Relaxed structures: Pm-3m Fe4N(100) on R-3m HgIn(01-12)

4 cells of Fe4N(100) on 3 of HgIn(01-12), with [010] along [2-1-10]; the film is strained by −3.1% and −4.7% in the plane and +4.3% along its normal. The learned potential PET-MAD placed the film on the substrate, for up to three pairs of terminations. DFT then relaxed up to 6 Å on each side of the interface, with the rest of the substrate held and the rest of the film rigid, and the same atoms of each slab alone.

The interface (64 Fe, 15 Hg, 15 In and 16 N atoms), relaxed in r2SCAN+rVV10:
110
Lattice="3.67 0 0 0 14.4483 0 0 0 40.96" pbc="T T F"
Hg 0.014 4.582 6.771
Hg 0.014 9.398 6.771
Hg 0.014 14.214 6.771
In 1.849 2.176 7.091
In 1.849 6.992 7.091
In 1.849 11.809 7.091
Hg 1.824 0.672 9.733
Hg 1.824 5.488 9.733
Hg 1.824 10.304 9.733
In 3.664 3.109 9.82
In 3.664 7.925 9.82
In 3.664 12.741 9.82
Hg 0 2.019 12.578
In 1.835 4.428 12.578
Hg 0 6.836 12.578
In 1.835 9.244 12.578
Hg 0 11.652 12.578
In 1.835 14.06 12.578
In 3.638 1.141 15.397
Hg 1.974 3.594 15.412
In 0.197 5.993 15.433
Hg 1.909 8.402 15.413
In 3.591 10.835 15.395
Hg 1.784 13.215 15.454
In 2.744 2.552 18.126
In 1.122 11.979 18.136
Hg 0.842 0.326 18.178
Hg 0.885 4.774 18.161
In 1.12 7.573 18.156
Hg 2.947 9.777 18.18
Fe 0.981 2.558 20.245
Fe 1.059 9.771 20.276
Fe 2.808 0.706 20.418
Fe 2.825 4.399 20.4
Fe 1.021 6.198 20.402
Fe 2.876 7.94 20.409
Fe 2.864 11.605 20.422
Fe 1.011 13.343 20.395
Fe 0.998 0.746 22.328
N 0.994 2.549 22.298
Fe 2.83 2.55 22.278
Fe 1.001 4.35 22.33
Fe 1.025 7.968 22.349
N 1.031 9.771 22.315
Fe 2.865 9.768 22.307
Fe 1.02 11.574 22.349
N 1.012 6.158 22.382
Fe 2.848 6.153 22.37
N 1.008 13.384 22.377
Fe 2.843 13.389 22.369
Fe 2.843 0.757 24.301
Fe 1.007 2.546 24.298
Fe 2.844 4.337 24.302
Fe 1.012 6.152 24.334
Fe 2.851 7.972 24.308
Fe 1.018 9.769 24.307
Fe 2.85 11.568 24.307
Fe 1.012 13.389 24.332
Fe 1.012 0.74 26.29
N 1.012 2.546 26.29
Fe 2.847 2.546 26.29
Fe 1.012 4.352 26.29
N 1.012 6.158 26.29
Fe 2.847 6.158 26.29
Fe 1.012 7.964 26.29
N 1.012 9.77 26.29
Fe 2.847 9.77 26.29
Fe 1.012 11.576 26.29
N 1.012 13.382 26.29
Fe 2.847 13.382 26.29
Fe 2.847 0.74 28.266
Fe 1.012 2.546 28.266
Fe 2.847 4.352 28.266
Fe 1.012 6.158 28.266
Fe 2.847 7.964 28.266
Fe 1.012 9.77 28.266
Fe 2.847 11.576 28.266
Fe 1.012 13.382 28.266
Fe 1.012 0.74 30.242
N 1.012 2.546 30.242
Fe 2.847 2.546 30.242
Fe 1.012 4.352 30.242
N 1.012 6.158 30.242
Fe 2.847 6.158 30.242
Fe 1.012 7.964 30.242
N 1.012 9.77 30.242
Fe 2.847 9.77 30.242
Fe 1.012 11.576 30.242
N 1.012 13.382 30.242
Fe 2.847 13.382 30.242
Fe 2.847 0.74 32.219
Fe 1.012 2.546 32.219
Fe 2.847 4.352 32.219
Fe 1.012 6.158 32.219
Fe 2.847 7.964 32.219
Fe 1.012 9.77 32.219
Fe 2.847 11.576 32.219
Fe 1.012 13.382 32.219
Fe 1.012 0.74 34.195
N 1.012 2.546 34.195
Fe 2.847 2.546 34.195
Fe 1.012 4.352 34.195
N 1.012 6.158 34.195
Fe 2.847 6.158 34.195
Fe 1.012 7.964 34.195
N 1.012 9.77 34.195
Fe 2.847 9.77 34.195
Fe 1.012 11.576 34.195
N 1.012 13.382 34.195
Fe 2.847 13.382 34.195

The strained slab of Pm-3m Fe4N(100) alone (64 Fe and 16 N atoms), relaxed in r2SCAN+rVV10:
80
Lattice="3.67 0 0 0 14.4483 0 0 0 26.88" pbc="T T F"
Fe 0.995 2.563 6.412
Fe 0.995 6.175 6.412
Fe 0.995 9.787 6.412
Fe 0.995 13.399 6.412
Fe 2.837 0.753 6.651
Fe 2.838 4.365 6.651
Fe 2.837 7.977 6.65
Fe 2.837 11.589 6.65
Fe 1.007 0.748 8.465
N 1.008 2.554 8.546
Fe 2.843 2.554 8.468
Fe 1.007 4.359 8.465
N 1.008 6.166 8.546
Fe 2.843 6.166 8.468
Fe 1.007 7.972 8.466
N 1.008 9.778 8.546
Fe 2.843 9.778 8.468
Fe 1.007 11.584 8.466
N 1.008 13.39 8.546
Fe 2.843 13.39 8.468
Fe 2.847 0.744 10.479
Fe 1.012 2.55 10.477
Fe 2.847 4.356 10.479
Fe 1.012 6.161 10.477
Fe 2.847 7.968 10.479
Fe 1.012 9.774 10.477
Fe 2.847 11.58 10.479
Fe 1.012 13.386 10.477
Fe 1.014 0.742 12.452
N 1.014 2.548 12.452
Fe 2.848 2.548 12.452
Fe 1.014 4.354 12.452
N 1.014 6.16 12.452
Fe 2.848 6.16 12.452
Fe 1.014 7.966 12.452
N 1.014 9.772 12.452
Fe 2.848 9.772 12.452
Fe 1.014 11.578 12.452
N 1.014 13.384 12.452
Fe 2.848 13.384 12.452
Fe 2.848 0.742 14.428
Fe 1.014 2.548 14.428
Fe 2.848 4.354 14.428
Fe 1.014 6.16 14.428
Fe 2.848 7.966 14.428
Fe 1.014 9.772 14.428
Fe 2.848 11.578 14.428
Fe 1.014 13.384 14.428
Fe 1.014 0.742 16.404
N 1.014 2.548 16.404
Fe 2.848 2.548 16.404
Fe 1.014 4.354 16.404
N 1.014 6.16 16.404
Fe 2.848 6.16 16.404
Fe 1.014 7.966 16.404
N 1.014 9.772 16.404
Fe 2.848 9.772 16.404
Fe 1.014 11.578 16.404
N 1.014 13.384 16.404
Fe 2.848 13.384 16.404
Fe 2.848 0.742 18.381
Fe 1.014 2.548 18.381
Fe 2.848 4.354 18.381
Fe 1.014 6.16 18.381
Fe 2.848 7.966 18.381
Fe 1.014 9.772 18.381
Fe 2.848 11.578 18.381
Fe 1.014 13.384 18.381
Fe 1.014 0.742 20.357
N 1.014 2.548 20.357
Fe 2.848 2.548 20.357
Fe 1.014 4.354 20.357
N 1.014 6.16 20.357
Fe 2.848 6.16 20.357
Fe 1.014 7.966 20.357
N 1.014 9.772 20.357
Fe 2.848 9.772 20.357
Fe 1.014 11.578 20.357
N 1.014 13.384 20.357
Fe 2.848 13.384 20.357

The interface (64 Fe, 15 Hg, 15 In and 16 N atoms), relaxed in r2SCAN+rVV10:
110
Lattice="3.67 0 0 0 14.4483 0 0 0 43.2" pbc="T T F"
Hg 0.014 4.582 7.492
Hg 0.014 9.398 7.492
Hg 0.014 14.214 7.492
In 1.849 2.176 7.812
In 1.849 6.992 7.812
In 1.849 11.809 7.812
Hg 1.824 0.672 10.454
In 3.664 3.109 10.541
Hg 1.824 5.488 10.454
In 3.664 7.925 10.541
Hg 1.824 10.304 10.454
In 3.664 12.741 10.541
Hg 0 2.019 13.299
In 1.835 4.428 13.299
Hg 0 6.836 13.299
In 1.835 9.244 13.299
Hg 0 11.652 13.299
In 1.835 14.06 13.299
Hg 2.437 2.957 15.911
In 3.172 10.075 15.883
Hg 2.678 13.174 15.935
In 2.939 6.043 16.002
In 0.791 0.822 17.074
Hg 1.22 8.104 17.173
Hg 3.175 4.424 18.468
In 3.114 11.735 18.474
In 1.296 6.462 19.635
In 1.305 2.463 19.651
Hg 1.278 9.74 19.671
Hg 1.272 13.72 19.656
Fe 3.113 6.29 21.845
N 3.114 11.706 21.838
Fe 1.282 0.875 21.902
N 3.118 0.868 21.906
Fe 3.114 2.673 21.86
Fe 1.279 4.479 21.86
N 3.114 4.482 21.876
Fe 1.281 8.086 21.886
N 3.117 8.096 21.897
Fe 3.114 9.901 21.903
Fe 1.278 11.715 21.873
Fe 3.11 13.511 21.903
Fe 3.116 0.88 23.846
Fe 1.281 2.689 23.831
Fe 3.115 4.487 23.822
Fe 1.28 6.277 23.827
Fe 3.116 8.079 23.84
Fe 1.28 9.901 23.826
Fe 3.115 11.706 23.825
Fe 1.28 13.508 23.832
Fe 1.281 0.871 25.822
N 3.116 0.87 25.814
Fe 3.116 2.678 25.819
Fe 1.28 4.483 25.813
N 3.115 4.482 25.805
Fe 3.115 6.287 25.819
Fe 1.28 8.092 25.821
N 3.115 8.093 25.814
Fe 3.115 9.899 25.816
Fe 1.28 11.704 25.815
N 3.115 11.705 25.807
Fe 3.116 13.511 25.819
Fe 3.115 0.87 27.79
Fe 1.28 2.676 27.79
Fe 3.115 4.482 27.79
Fe 1.28 6.288 27.79
Fe 3.115 8.094 27.79
Fe 1.28 9.9 27.79
Fe 3.115 11.706 27.79
Fe 1.28 13.512 27.79
Fe 1.28 0.87 29.766
N 3.115 0.87 29.766
Fe 3.115 2.676 29.766
Fe 1.28 4.482 29.766
N 3.115 4.482 29.766
Fe 3.115 6.288 29.766
Fe 1.28 8.094 29.766
N 3.115 8.094 29.766
Fe 3.115 9.9 29.766
Fe 1.28 11.706 29.766
N 3.115 11.706 29.766
Fe 3.115 13.512 29.766
Fe 3.115 0.87 31.743
Fe 1.28 2.676 31.743
Fe 3.115 4.482 31.743
Fe 1.28 6.288 31.743
Fe 3.115 8.094 31.743
Fe 1.28 9.9 31.743
Fe 3.115 11.706 31.743
Fe 1.28 13.512 31.743
Fe 1.28 0.87 33.719
N 3.115 0.87 33.719
Fe 3.115 2.676 33.719
Fe 1.28 4.482 33.719
N 3.115 4.482 33.719
Fe 3.115 6.288 33.719
Fe 1.28 8.094 33.719
N 3.115 8.094 33.719
Fe 3.115 9.9 33.719
Fe 1.28 11.706 33.719
N 3.115 11.706 33.719
Fe 3.115 13.512 33.719
Fe 3.115 0.87 35.695
Fe 1.28 2.676 35.695
Fe 3.115 4.482 35.695
Fe 1.28 6.288 35.695
Fe 3.115 8.094 35.695
Fe 1.28 9.9 35.695
Fe 3.115 11.706 35.695
Fe 1.28 13.512 35.695

The strained slab of Pm-3m Fe4N(100) alone (64 Fe and 16 N atoms), relaxed in r2SCAN+rVV10:
80
Lattice="3.67 0 0 0 14.4483 0 0 0 26.88" pbc="T T F"
N 3.114 0.869 6.335
N 3.114 4.481 6.335
N 3.114 8.093 6.335
N 3.114 11.705 6.335
Fe 1.279 0.869 6.589
Fe 1.279 4.481 6.589
Fe 1.279 8.093 6.589
Fe 1.279 11.705 6.589
Fe 3.115 2.675 6.657
Fe 3.115 6.287 6.657
Fe 3.115 9.899 6.657
Fe 3.115 13.511 6.657
Fe 3.115 0.869 8.497
Fe 1.28 2.675 8.484
Fe 3.115 4.481 8.497
Fe 1.28 6.287 8.484
Fe 3.115 8.093 8.497
Fe 1.28 9.899 8.484
Fe 3.115 11.705 8.497
Fe 1.28 13.511 8.484
Fe 1.28 0.869 10.468
N 3.115 0.869 10.501
Fe 3.115 2.675 10.469
Fe 1.28 4.481 10.468
N 3.115 4.481 10.501
Fe 3.115 6.287 10.469
Fe 1.28 8.093 10.468
N 3.115 8.093 10.501
Fe 3.115 9.899 10.469
Fe 1.28 11.705 10.468
N 3.115 11.705 10.501
Fe 3.115 13.511 10.469
Fe 3.116 0.869 12.452
Fe 1.281 2.675 12.452
Fe 3.116 4.481 12.452
Fe 1.281 6.287 12.452
Fe 3.116 8.094 12.452
Fe 1.281 9.9 12.452
Fe 3.116 11.706 12.452
Fe 1.281 13.512 12.452
Fe 1.281 0.869 14.428
N 3.116 0.869 14.428
Fe 3.116 2.675 14.428
Fe 1.281 4.481 14.428
N 3.116 4.481 14.428
Fe 3.116 6.287 14.428
Fe 1.281 8.094 14.428
N 3.116 8.094 14.428
Fe 3.116 9.9 14.428
Fe 1.281 11.706 14.428
N 3.116 11.706 14.428
Fe 3.116 13.512 14.428
Fe 3.116 0.869 16.404
Fe 1.281 2.675 16.404
Fe 3.116 4.481 16.404
Fe 1.281 6.287 16.404
Fe 3.116 8.094 16.404
Fe 1.281 9.9 16.404
Fe 3.116 11.706 16.404
Fe 1.281 13.512 16.404
Fe 1.281 0.869 18.381
N 3.116 0.869 18.381
Fe 3.116 2.675 18.381
Fe 1.281 4.481 18.381
N 3.116 4.481 18.381
Fe 3.116 6.287 18.381
Fe 1.281 8.094 18.381
N 3.116 8.094 18.381
Fe 3.116 9.9 18.381
Fe 1.281 11.706 18.381
N 3.116 11.706 18.381
Fe 3.116 13.512 18.381
Fe 3.116 0.869 20.357
Fe 1.281 2.675 20.357
Fe 3.116 4.481 20.357
Fe 1.281 6.287 20.357
Fe 3.116 8.094 20.357
Fe 1.281 9.9 20.357
Fe 3.116 11.706 20.357
Fe 1.281 13.512 20.357
